Relaxed structures: P21/c SrNb2O6(101) on I4122 CdAs2(110)

2 cells of SrNb2O6(101) on 6 of CdAs2(110), with [010] along [1-10]; the film is strained by +4.8% and +1.2% in the plane and −2.1% along its normal. The learned potential PET-MAD placed the film on the substrate, for up to three pairs of terminations. DFT then relaxed up to 6 Å on each side of the interface, with the rest of the substrate held and the rest of the film rigid, and the same atoms of each slab alone.

The interface (96 As, 48 Cd, 48 Nb, 144 O and 24 Sr atoms), relaxed in r2SCAN+rVV10:
360
Lattice="0 11.3092 0 -14.1025 0 0 0 0 56" pbc="T T F"
Cd -14.082 11.258 7.181
Cd -9.381 11.258 7.181
Cd -4.68 11.258 7.181
As -13.467 4.64 8.52
As -8.767 4.64 8.52
As -4.066 4.64 8.52
As -10.038 6.673 8.516
As -5.338 6.673 8.516
As -0.637 6.673 8.516
As -12.241 1.122 8.648
As -7.54 1.122 8.648
As -2.839 1.122 8.648
As -11.267 10.188 8.662
As -6.566 10.188 8.662
As -1.865 10.188 8.662
Cd -10.473 2.998 9.695
Cd -5.772 2.998 9.695
Cd -1.071 2.998 9.695
Cd -13.033 8.304 9.702
Cd -8.332 8.304 9.702
Cd -3.631 8.304 9.702
As -13.525 1.075 10.724
As -8.825 1.075 10.724
As -4.124 1.075 10.724
As -12.368 4.602 10.689
As -7.667 4.602 10.689
As -2.966 4.602 10.689
As -11.137 6.702 10.69
As -6.436 6.702 10.69
As -1.735 6.702 10.69
As -9.972 10.235 10.734
As -5.271 10.235 10.734
As -0.57 10.235 10.734
Cd -11.752 0 12.468
Cd -7.051 0 12.468
Cd -2.35 0 12.468
Cd -9.402 5.655 12.468
Cd -4.701 5.655 12.468
Cd 0 5.655 12.468
As -9.989 1.071 14.224
As -5.288 1.071 14.224
As -0.588 1.071 14.224
As -11.165 4.583 14.224
As -6.464 4.583 14.224
As -1.763 4.583 14.224
As -12.34 6.726 14.224
As -7.639 6.726 14.224
As -2.938 6.726 14.224
As -13.515 10.238 14.224
As -8.814 10.238 14.224
As -4.113 10.238 14.224
Cd -12.927 2.827 15.296
Cd -8.226 2.827 15.296
Cd -3.526 2.827 15.296
Cd -10.577 8.482 15.296
Cd -5.876 8.482 15.296
Cd -1.175 8.482 15.296
As -11.165 1.071 16.367
As -6.464 1.071 16.367
As -1.763 1.071 16.367
As -9.989 4.583 16.367
As -5.288 4.583 16.367
As -0.588 4.583 16.367
As -13.515 6.726 16.367
As -8.814 6.726 16.367
As -4.113 6.726 16.367
As -12.34 10.238 16.367
As -7.639 10.238 16.367
As -2.938 10.238 16.367
Cd -9.402 0 18.123
Cd -4.701 0 18.123
Cd 0 0 18.123
Cd -11.752 5.655 18.123
Cd -7.051 5.655 18.123
Cd -2.35 5.655 18.123
As -12.34 1.071 19.879
As -7.639 1.071 19.879
As -2.938 1.071 19.879
As -13.515 4.583 19.879
As -8.814 4.583 19.879
As -4.113 4.583 19.879
As -9.989 6.726 19.879
As -5.288 6.726 19.879
As -0.588 6.726 19.879
As -11.165 10.238 19.879
As -6.464 10.238 19.879
As -1.763 10.238 19.879
Cd -10.577 2.827 20.95
Cd -5.876 2.827 20.95
Cd -1.175 2.827 20.95
Cd -12.927 8.482 20.95
Cd -8.226 8.482 20.95
Cd -3.526 8.482 20.95
As -13.515 1.071 22.022
As -8.814 1.071 22.022
As -4.113 1.071 22.022
As -12.34 4.583 22.022
As -7.639 4.583 22.022
As -2.938 4.583 22.022
As -11.165 6.726 22.022
As -6.464 6.726 22.022
As -1.763 6.726 22.022
As -9.989 10.238 22.022
As -5.288 10.238 22.022
As -0.588 10.238 22.022
Cd -0.038 5.571 23.748
Cd -6.997 0.083 23.755
Cd -9.405 5.569 23.819
Cd -4.677 5.729 23.803
Cd -11.833 0.047 23.864
Cd -2.311 11.283 23.863
As -6.592 4.582 25.377
Cd -10.641 8.564 25.351
As -10.039 1.112 25.526
As -1.723 4.53 25.541
As -2.826 6.729 25.504
As -8.758 10.35 25.508
As -5.284 1.018 25.572
As -11.153 4.519 25.585
As -12.413 6.62 25.552
As -7.686 6.762 25.636
As -4.067 10.19 25.576
As -0.557 0.975 25.796
As -13.441 10.163 25.85
Cd -3.362 2.579 26.61
Cd -12.79 2.652 26.756
Cd -8.221 2.773 26.751
Cd -5.996 8.661 26.769
Cd -1.221 8.513 27.012
As -5.161 4.494 27.366
As -4.2 6.717 27.535
As -6.478 1.048 27.712
As -0.42 4.506 27.65
As -10.918 1.102 27.809
As -10.063 4.45 27.771
As -8.891 6.56 27.826
As -13.474 6.722 27.759
As -3.099 10.175 27.817
As -7.801 10.318 27.754
As -1.762 0.895 27.987
As -12.361 10.501 28.045
Cd -11.019 8.216 28.321
Cd -2.582 5.256 28.944
Cd -6.963 5.21 29.002
O -7.163 8.497 29.955
O -0.558 9.547 30.013
O -7.505 3.402 30.182
O -1.173 6.427 30.227
O -10.852 2.368 30.612
O -11.079 7.804 30.582
O -3.552 4.29 30.776
O -3.725 10.063 30.771
Nb -13.934 10.942 30.803
Sr -9.972 0.109 31.025
O -5.883 0.643 30.974
O -5.809 6.056 30.957
Sr -10.054 5.513 31.094
O -12.462 4.572 31.208
O -13.546 1.716 31.273
Nb -13.986 5.757 31.313
Nb -6.848 2.246 31.377
Nb -6.744 7.718 31.427
O -12.277 10.274 31.42
Sr -2.072 8.453 31.568
Sr -1.919 2.563 31.785
Nb -12.008 2.654 31.92
O -13.447 7.37 32
Nb -4.717 10.784 32.021
Nb -4.561 5.023 32.096
Nb -11.725 8.399 32.178
O -8.379 1.678 32.256
O -8.382 7.316 32.262
O -1.033 10.934 32.263
O -5.668 3.291 32.379
O -5.676 8.965 32.362
O -0.988 4.903 32.516
O -3.542 0.904 32.691
O -3.483 6.51 32.661
O -10.257 3.848 32.944
O -10.175 9.446 32.918
O -11.036 1.356 33.062
O -10.914 6.968 33.166
O -3.372 4.094 33.527
O -3.346 9.758 33.459
O -6.107 0.035 33.686
O -6.045 5.682 33.67
O -13.005 3.363 33.765
O -12.921 9.072 33.84
Nb -9.386 2.485 33.947
Nb -9.235 8.051 34.047
O -1.243 1.727 34.069
Nb -2.221 5.552 34.148
O -1.22 7.334 34.063
Nb -2.244 11.18 34.058
O -7.809 3.45 34.433
Sr -4.847 2.265 34.522
Sr -4.853 7.995 34.518
O -7.73 9.074 34.485
O -8.762 0.602 34.685
O -8.695 6.258 34.729
Sr -11.344 10.884 34.824
Sr -11.379 5.166 34.855
Nb -0.006 2.719 35.108
Nb -7.123 5.27 35.142
Nb 0.001 8.385 35.105
O -1.007 10.207 35.106
Nb -7.195 10.984 35.146
O -1.031 4.573 35.209
O -3.407 0.446 35.419
O -3.439 6.135 35.434
O -10.433 2.751 35.483
O -10.38 8.414 35.49
O -12.993 1.313 35.76
O -12.993 6.968 35.76
O -5.455 4.147 36.081
O -5.455 9.802 36.081
O -6.234 0.959 36.207
O -6.234 6.613 36.207
O -12.794 3.782 36.523
O -12.794 9.436 36.523
O -1.315 2.364 36.772
O -1.315 8.018 36.772
O -8.206 4.592 36.877
O -8.206 10.247 36.877
O -10.632 0.526 37.144
Nb -4.529 5.479 37.111
O -10.632 6.181 37.144
Nb -4.529 11.133 37.111
Nb -11.645 2.39 37.167
Nb -11.645 8.045 37.167
Sr -0.315 5.576 37.438
Sr -0.315 11.231 37.438
O -2.959 4.556 37.62
O -2.959 10.211 37.62
O -3.997 1.716 37.76
O -3.997 7.37 37.76
Sr -6.603 2.769 37.94
Sr -6.603 8.424 37.94
O -10.427 3.371 38.216
Nb -9.388 5.22 38.187
O -10.427 9.025 38.216
Nb -9.388 10.875 38.187
Nb -2.429 2.653 38.266
Nb -2.429 8.308 38.266
O -12.838 1.77 38.481
O -12.838 7.425 38.481
O -5.651 5.185 38.591
O -5.651 10.84 38.591
O -8.263 0.964 38.84
O -8.263 6.618 38.84
O -0.728 3.78 39.164
O -0.728 9.434 39.164
O -1.496 1.316 39.275
O -1.496 6.97 39.275
O -8.066 4.141 39.604
O -8.066 9.795 39.604
O -10.673 5.566 39.852
O -10.673 11.221 39.852
O -3.485 3.333 39.959
O -3.485 8.987 39.959
O -5.895 1.73 40.225
Nb -13.888 2.445 40.178
O -5.895 7.384 40.225
Nb -13.888 8.1 40.178
Nb -6.931 5.539 40.258
Nb -6.931 11.194 40.258
Sr -9.717 2.342 40.5
Sr -9.717 7.996 40.5
O -12.329 3.384 40.683
O -12.329 9.038 40.683
O -13.365 0.543 40.819
O -13.365 6.198 40.819
Sr -1.905 5.175 41.001
Sr -1.905 10.83 41.001
Nb -4.672 2.708 41.276
O -5.696 4.569 41.299
Nb -11.79 5.282 41.336
Nb -4.672 8.363 41.276
O -5.696 10.224 41.299
Nb -11.79 10.937 41.336
O -8.119 0.51 41.562
O -8.119 6.165 41.562
O -0.91 2.728 41.667
O -0.91 8.383 41.667
O -3.532 1.313 41.915
O -3.532 6.968 41.915
O -10.096 4.147 42.236
O -10.096 9.802 42.236
O -10.875 0.959 42.362
O -10.875 6.613 42.362
O -3.332 3.782 42.678
O -3.332 9.436 42.678
O -5.956 2.364 42.927
O -5.956 8.018 42.927
O -12.846 4.592 43.032
O -12.846 10.247 43.032
O -1.172 0.528 43.268
Nb -2.209 2.38 43.337
Nb -9.203 5.466 43.294
O -1.172 6.183 43.268
Nb -2.209 8.035 43.337
Nb -9.203 11.121 43.294
Sr -4.984 5.605 43.544
Sr -4.984 11.26 43.544
O -7.585 4.553 43.76
O -7.585 10.208 43.76
O -8.605 1.716 43.951
Sr -11.412 2.781 43.999
O -8.605 7.371 43.951
Sr -11.412 8.436 43.999
Nb -14.057 5.208 44.33
Nb -14.057 10.863 44.33
Nb -7.073 2.709 44.392
O -0.993 3.391 44.401
Nb -7.073 8.364 44.392
O -0.993 9.045 44.401
O -3.364 1.725 44.626
O -3.364 7.38 44.626
O -10.247 5.067 44.756
O -10.247 10.722 44.756
O -12.941 0.976 44.966
O -12.941 6.63 44.966
O -5.333 3.823 45.268
O -5.333 9.478 45.268
O -6.143 1.381 45.508
O -6.143 7.035 45.508
O -12.834 4.187 45.794
O -12.834 9.841 45.794
O -1.222 0.083 45.995
O -1.222 5.737 45.995
O -10.613 1.705 46.175
O -7.987 3.428 46.174
O -10.613 7.36 46.175
O -7.987 9.082 46.174
Nb -4.54 2.452 46.382
Nb -4.54 8.106 46.382
Nb -11.696 5.627 46.478
Nb -11.696 11.282 46.478
Sr -0.219 2.309 46.668
Sr -0.219 7.964 46.668
O -2.744 3.257 46.854
O -2.744 8.911 46.854
O -4.159 0.546 47.085
Nb -9.512 2.889 47.145
Sr -6.481 5.161 47.121
O -4.159 6.201 47.085
Nb -9.512 8.544 47.145
Sr -6.481 10.815 47.121
Nb -2.549 5.152 47.172
Nb -2.549 10.807 47.172
O -10.521 4.488 47.533
O -10.521 10.142 47.533
O -12.718 0.735 47.69
O -12.718 6.389 47.69
O -5.349 3.089 47.827
O -5.349 8.743 47.827
O -8.872 2.056 48.525
O -8.872 7.71 48.525
O -1.814 5.385 48.714
O -1.814 11.04 48.714

The strained slab of P21/c SrNb2O6(101) alone (48 Nb, 144 O and 24 Sr atoms), relaxed in r2SCAN+rVV10:
216
Lattice="0 11.3092 0 -14.1025 0 0 0 0 32" pbc="T T F"
O -0.384 5.372 6.497
O -0.385 11.031 6.497
O -7.43 3.064 6.723
O -7.429 8.717 6.722
O -10.972 2.021 7.381
O -10.972 7.675 7.381
O -3.602 4.368 7.534
O -3.602 10.023 7.534
O -5.798 0.611 7.7
O -5.798 6.265 7.7
Nb -13.765 5.611 8.04
Nb -13.765 11.266 8.04
Nb -6.799 2.213 8.093
O -12.149 4.569 8.137
Sr -9.83 5.61 8.08
Nb -6.799 7.867 8.093
O -12.15 10.223 8.136
Sr -9.831 11.265 8.08
O -13.566 1.851 8.368
O -13.566 7.505 8.366
Sr -1.999 2.791 8.549
Sr -1.999 8.445 8.55
Nb -4.623 5.126 8.748
Nb -4.623 10.78 8.748
Nb -11.774 2.671 8.826
Nb -11.774 8.325 8.825
O -8.329 1.685 9.061
O -5.693 3.393 9.063
O -8.329 7.34 9.06
O -5.693 9.048 9.063
O -0.996 5.028 9.219
O -0.996 10.682 9.219
O -3.477 0.916 9.44
O -3.477 6.571 9.44
O -10.174 3.74 9.708
O -10.174 9.395 9.707
O -10.967 1.293 9.94
O -10.967 6.947 9.94
O -3.371 4.123 10.257
O -3.371 9.778 10.257
O -6.076 0.04 10.461
O -6.076 5.695 10.461
O -12.957 3.379 10.582
O -12.958 9.033 10.582
O -1.213 1.71 10.826
Nb -9.25 2.405 10.826
O -1.213 7.364 10.826
Nb -9.25 8.059 10.826
Nb -2.249 5.552 10.883
Nb -2.249 11.207 10.883
Sr -4.888 2.324 11.239
Sr -4.888 7.979 11.239
O -7.72 3.401 11.271
O -7.72 9.056 11.27
O -8.729 0.568 11.473
O -8.73 6.222 11.473
Sr -11.346 5.164 11.656
Sr -11.346 10.819 11.656
Nb -0.001 2.733 11.883
O -1.035 4.566 11.944
Nb -7.117 5.297 11.931
Nb -0.001 8.388 11.883
O -1.035 10.221 11.944
Nb -7.117 10.951 11.931
O -3.443 0.489 12.203
O -3.443 6.144 12.203
O -10.373 2.763 12.286
O -10.373 8.418 12.285
O -12.987 1.321 12.544
O -12.987 6.976 12.544
O -5.449 4.156 12.865
O -5.449 9.81 12.865
O -6.228 0.967 12.991
O -6.228 6.621 12.991
O -12.788 3.79 13.307
O -12.788 9.444 13.307
O -1.308 2.372 13.555
O -1.308 8.027 13.555
O -8.199 4.6 13.661
O -8.199 10.255 13.661
O -10.626 0.534 13.928
Nb -4.523 5.487 13.894
O -10.626 6.189 13.928
Nb -4.523 11.141 13.894
Nb -11.638 2.398 13.95
Nb -11.638 8.053 13.95
Sr -0.309 5.585 14.221
Sr -0.309 11.239 14.221
O -2.953 4.564 14.403
O -2.953 10.219 14.403
O -3.991 1.724 14.544
O -3.991 7.378 14.544
Sr -6.597 2.777 14.723
Sr -6.597 8.432 14.723
Nb -2.422 2.661 15.049
O -10.421 3.379 14.999
Nb -9.381 5.228 14.971
Nb -2.422 8.316 15.049
O -10.421 9.034 14.999
Nb -9.381 10.883 14.971
O -12.832 1.778 15.264
O -12.832 7.433 15.264
O -5.644 5.193 15.374
O -5.644 10.848 15.374
O -8.256 0.972 15.623
O -8.256 6.627 15.623
O -0.722 3.788 15.948
O -0.722 9.443 15.948
O -1.49 1.324 16.058
O -1.49 6.978 16.058
O -8.059 4.149 16.388
O -8.059 9.804 16.388
O -10.667 5.574 16.635
O -10.667 11.229 16.635
O -3.478 3.341 16.742
O -3.478 8.996 16.742
O -5.889 1.738 17.008
Nb -13.882 2.453 16.961
Nb -6.924 5.547 17.041
O -5.889 7.393 17.008
Nb -13.882 8.108 16.961
Nb -6.924 11.202 17.041
Sr -9.71 2.35 17.284
Sr -9.71 8.004 17.284
O -12.322 3.392 17.467
O -12.322 9.046 17.467
O -13.359 0.552 17.603
O -13.359 6.206 17.603
Sr -1.898 5.184 17.785
Sr -1.898 10.838 17.785
Nb -4.666 2.716 18.059
O -5.689 4.577 18.083
Nb -11.784 5.291 18.119
Nb -4.666 8.371 18.059
O -5.689 10.232 18.083
Nb -11.784 10.945 18.119
O -8.112 0.518 18.346
O -8.112 6.173 18.346
O -0.903 2.736 18.451
O -0.903 8.391 18.451
O -3.525 1.321 18.699
O -3.525 6.976 18.699
O -10.089 4.156 19.02
O -10.089 9.81 19.02
O -10.868 0.967 19.145
O -10.868 6.621 19.145
O -3.326 3.79 19.462
O -3.326 9.444 19.462
O -5.949 2.372 19.71
O -5.949 8.027 19.71
O -12.84 4.6 19.816
O -12.84 10.255 19.816
O -1.166 0.536 20.051
Nb -2.202 2.388 20.12
Nb -9.197 5.474 20.078
O -1.166 6.191 20.051
Nb -2.202 8.043 20.12
Nb -9.197 11.129 20.078
Sr -4.978 5.614 20.328
Sr -4.978 11.268 20.328
O -7.578 4.561 20.544
O -7.578 10.216 20.544
O -8.598 1.724 20.734
O -8.598 7.379 20.734
Sr -11.406 2.789 20.782
Sr -11.406 8.444 20.782
Nb -14.05 5.216 21.113
Nb -14.05 10.871 21.113
Nb -7.066 2.717 21.175
O -0.987 3.399 21.185
Nb -7.066 8.372 21.175
O -0.987 9.053 21.185
O -3.357 1.734 21.409
O -3.357 7.388 21.409
O -10.241 5.076 21.54
O -10.241 10.73 21.54
O -12.935 0.984 21.749
O -12.935 6.638 21.749
O -5.327 3.832 22.051
O -5.327 9.486 22.051
O -6.137 1.389 22.292
O -6.137 7.043 22.292
O -12.827 4.195 22.577
O -12.827 9.85 22.577
O -1.216 0.091 22.779
O -1.216 5.745 22.779
O -10.606 1.713 22.959
O -7.98 3.436 22.958
O -10.606 7.368 22.959
O -7.98 9.091 22.958
Nb -4.534 2.46 23.166
Nb -4.534 8.114 23.166
Nb -11.69 5.635 23.262
Nb -11.69 11.29 23.262
Sr -0.213 2.318 23.451
Sr -0.213 7.972 23.451
O -2.737 3.265 23.638
O -2.737 8.919 23.638
O -4.152 0.555 23.869
Nb -9.505 2.897 23.928
Sr -6.475 5.169 23.904
O -4.152 6.209 23.869
Nb -9.505 8.552 23.928
Sr -6.475 10.823 23.904
Nb -2.543 5.16 23.955
Nb -2.543 10.815 23.955
O -10.515 4.496 24.317
O -10.515 10.15 24.317
O -12.711 0.743 24.473
O -12.711 6.397 24.473
O -5.343 3.097 24.611
O -5.343 8.752 24.611
O -8.865 2.064 25.309
O -8.865 7.719 25.309
O -1.807 5.393 25.498
O -1.807 11.048 25.498
